Relaxed crystal structures

CuGeAsTe (Pca21), relaxed in r2SCAN+rVV10:
{"group": "Pca2_1", "cell": {"a": 6.988, "b": 8.193, "c": 6.694}, "sites": [["Ge", "4a", 0.091, 0.1078, 0], ["Cu", "4a", 0.0823, 0.6375, 0.0003], ["As", "4a", 0.078, 0.1352, 0.3745], ["Te", "4a", 0.0733, 0.6273, 0.3779]]}
